Relaxed structures: Cr(110) on N-ended TaN(11−21) (ε-TaN structure)

The metal film is strained to fit the substrate, and the learned potential PET-MAD placed it. DFT then relaxed the substrate's upper half and the film's two nearest planes, with the rest of the film rigid.

The substrate's slab alone (30 N and 30 Ta atoms), relaxed in r2SCAN+rVV10:
60
Lattice="-5.1009 5.886 0 -6.792 -5.886 0 0 0 27.1492" pbc="T T F"
Ta -5.856 -4.749 5.503
N -6.962 -2.939 5.5
Ta -7.205 -0.765 5.502
Ta -1.259 -0.765 5.502
N -8.841 0.586 5.503
N -2.894 0.586 5.503
Ta -5.01 1.137 5.503
N -6.117 2.947 5.5
N -5.188 -0.877 5.946
N -4.342 5.009 5.946
Ta -7.876 2.227 6.273
Ta -1.929 2.227 6.273
Ta -5.8 -2.434 7.27
Ta -9.503 -0.493 7.268
Ta -3.557 -0.493 7.268
Ta -4.955 3.452 7.27
N -5.583 -4.575 7.514
N -7.414 -1.012 7.514
N -1.468 -1.012 7.514
N -4.737 1.311 7.514
N -9.646 -2.589 7.776
N -3.699 -2.589 7.776
Ta -6.525 0.669 8.24
Ta -0.578 0.669 8.24
Ta -8.074 -2.119 9.216
Ta -9.493 1.805 9.216
Ta -3.546 1.805 9.216
Ta -7.229 3.767 9.216
N -5.99 -2.645 9.424
N -9.269 -0.333 9.424
N -3.323 -0.333 9.424
N -5.144 3.241 9.424
N -7.408 1.687 9.768
N -1.462 1.687 9.768
Ta -5.104 -0.983 10.211
Ta -4.256 4.9 10.215
Ta -6.626 -3.784 11.131
Ta -8.052 0.144 11.139
Ta -2.1 0.137 11.136
Ta -5.778 2.105 11.139
N -7.882 -1.971 11.334
N -7.037 3.912 11.339
N -9.666 1.572 11.383
N -3.713 1.568 11.394
N -6.842 -5.81 11.772
N -5.999 0.075 11.771
Ta -3.72 -2.642 12.146
Ta -2.839 3.219 12.204
Ta -4.308 0.187 13.048
Ta -6.704 -1.647 13.112
Ta -10.257 0.194 13.056
Ta -5.83 4.227 13.145
N -2.279 -0.078 13.291
N -8.23 -0.02 13.296
Ta -7.744 -4.48 13.607
N -4.705 -1.681 13.555
Ta -6.854 1.425 13.622
N -3.839 4.234 13.576
N -7.891 -2.696 14.208
N -6.826 3.155 14.374

The substrate's slab alone (30 N and 30 Ta atoms), relaxed in r2SCAN+rVV10:
60
Lattice="-5.1009 5.886 0 -6.792 -5.886 0 0 0 27.1492" pbc="T T F"
Ta -5.856 -4.749 5.503
N -6.962 -2.939 5.5
Ta -7.205 -0.765 5.502
Ta -1.259 -0.765 5.502
N -8.841 0.586 5.503
N -2.894 0.586 5.503
Ta -5.01 1.137 5.503
N -6.117 2.947 5.5
N -5.188 -0.877 5.946
N -4.342 5.009 5.946
Ta -7.876 2.227 6.273
Ta -1.929 2.227 6.273
Ta -5.8 -2.434 7.27
Ta -9.503 -0.493 7.268
Ta -3.557 -0.493 7.268
Ta -4.955 3.452 7.27
N -5.583 -4.575 7.514
N -7.414 -1.012 7.514
N -1.468 -1.012 7.514
N -4.737 1.311 7.514
N -9.646 -2.589 7.776
N -3.699 -2.589 7.776
Ta -6.525 0.669 8.24
Ta -0.578 0.669 8.24
Ta -8.074 -2.119 9.216
Ta -9.493 1.805 9.216
Ta -3.546 1.805 9.216
Ta -7.229 3.767 9.216
N -5.99 -2.645 9.424
N -9.269 -0.333 9.424
N -3.323 -0.333 9.424
N -5.144 3.241 9.424
N -7.408 1.687 9.768
N -1.462 1.687 9.768
Ta -5.104 -0.985 10.219
Ta -4.258 4.901 10.219
Ta -6.626 -3.782 11.136
Ta -8.048 0.139 11.14
Ta -2.102 0.139 11.14
Ta -5.781 2.104 11.136
N -7.882 -1.972 11.34
N -7.036 3.914 11.34
N -9.664 1.567 11.388
N -3.717 1.567 11.388
N -6.844 -5.809 11.773
N -5.999 0.077 11.773
Ta -3.708 -2.653 12.162
Ta -2.862 3.233 12.162
Ta -6.687 -1.656 13.14
Ta -10.251 0.187 13.055
Ta -4.305 0.187 13.055
Ta -5.842 4.23 13.14
N -8.225 -0.054 13.3
N -2.279 -0.054 13.3
Ta -7.714 -4.471 13.618
N -4.691 -1.671 13.562
Ta -6.868 1.415 13.618
N -3.846 4.215 13.562
N -7.731 -2.727 14.329
N -6.886 3.159 14.329

The strained film alone (48 Cr atoms), relaxed in r2SCAN+rVV10:
48
Lattice="-5.1009 5.886 0 -6.792 -5.886 0 0 0 27.1492" pbc="T T F"
Cr -7.059 -4.706 16.481
Cr -4.795 -2.744 16.481
Cr -7.202 -2.253 16.481
Cr -9.609 -1.762 16.481
Cr -2.531 -0.782 16.481
Cr -4.938 -0.291 16.481
Cr -7.345 0.2 16.481
Cr -9.753 0.69 16.481
Cr -2.674 1.671 16.481
Cr -5.081 2.162 16.481
Cr -7.489 2.652 16.481
Cr -5.225 4.614 16.481
Cr -5.927 -3.725 18.605
Cr -8.334 -3.234 18.605
Cr -3.663 -1.763 18.605
Cr -6.07 -1.272 18.605
Cr -8.477 -0.782 18.605
Cr -10.885 -0.291 18.605
Cr -1.399 0.199 18.605
Cr -3.806 0.69 18.605
Cr -6.213 1.18 18.605
Cr -8.621 1.671 18.605
Cr -3.949 3.142 18.605
Cr -6.357 3.633 18.605
Cr -7.059 -4.706 20.732
Cr -4.795 -2.744 20.732
Cr -7.202 -2.253 20.732
Cr -9.609 -1.763 20.732
Cr -2.531 -0.782 20.732
Cr -4.938 -0.291 20.732
Cr -7.345 0.199 20.732
Cr -9.753 0.69 20.732
Cr -2.674 1.671 20.732
Cr -5.081 2.161 20.732
Cr -7.489 2.652 20.732
Cr -5.225 4.614 20.732
Cr -5.927 -3.725 22.815
Cr -8.334 -3.234 22.815
Cr -3.663 -1.763 22.815
Cr -6.07 -1.272 22.815
Cr -8.477 -0.782 22.815
Cr -10.885 -0.291 22.815
Cr -1.399 0.199 22.815
Cr -3.806 0.69 22.815
Cr -6.213 1.18 22.815
Cr -8.621 1.671 22.815
Cr -3.95 3.142 22.815
Cr -6.357 3.633 22.815
